Relaxed point defects in La4As8Au2Cu (P1)

Each is one defect in a periodic cell, named by the atoms that it adds and removes. Nearby atoms may have rearranged, and its site needn't be the most stable one. Unless it was free, the lattice is the bulk crystal's, which may come from another functional.

One Cu vacancy (As32Au8Cu3La16), relaxed in r2SCAN:
59
Lattice="-11.7411 0.0023 0.0022 -5.6902 -0.0271 -10.2905 -5.8682 -11.6808 -0.0315" pbc="T T T"
As -19.119 -10.02 -10.257
As -13.252 -10.046 -10.275
As -19.134 -7.531 -10.261
As -13.254 -7.544 -10.279
As -19.121 -4.196 -10.264
As -13.236 -4.22 -10.27
As -13.253 -1.714 -10.258
As -7.392 -1.7 -10.26
La -17.51 -11.695 -7.876
La -11.637 -11.699 -7.873
La -17.505 -5.853 -7.867
La -11.612 -5.888 -7.774
La -14.572 -8.803 -7.722
La -8.719 -8.772 -7.65
La -14.562 -2.966 -7.705
La -8.69 -2.955 -7.699
As -17.488 -8.757 -6.81
As -11.66 -8.804 -6.759
As -11.616 -2.909 -6.798
As -5.744 -2.913 -6.805
As -14.63 -5.902 -6.716
As -8.693 -5.851 -6.694
As -14.624 -0.066 -6.697
As -8.758 -0.057 -6.704
Au -16.1 -10.239 -5.167
Au -10.22 -10.21 -5.158
Cu -16.112 -7.31 -5.157
Au -13.027 -7.315 -5.168
Au -7.201 -7.319 -5.171
Au -16.105 -4.384 -5.155
Au -10.223 -4.417 -5.165
Au -13.04 -1.478 -5.151
Au -7.167 -1.469 -5.158
Cu -10.23 -1.47 -5.141
Cu -4.359 -1.468 -5.146
As -8.703 -8.768 -3.631
As -14.634 -8.715 -3.605
As -11.669 -5.826 -3.568
As -14.632 -2.879 -3.586
As -8.756 -2.868 -3.595
As -5.754 -5.871 -3.519
As -11.62 -0.031 -3.495
As -5.752 -0.037 -3.499
La -8.727 -5.852 -2.685
La -14.558 -11.656 -2.615
La -8.688 -11.67 -2.625
La -14.577 -5.818 -2.596
La -5.791 -8.767 -2.467
La -11.637 -8.733 -2.549
La -11.664 -2.921 -2.462
La -5.796 -2.927 -2.458
As -10.031 -10.431 -0.08
As -10.033 -7.1 -0.095
As -10.012 -4.607 -0.075
As -15.89 -10.428 -0.043
As -4.172 -7.095 -0.032
As -4.161 -4.597 -0.022
As -4.171 -1.251 -0.049
As -10.028 -1.247 -0.049
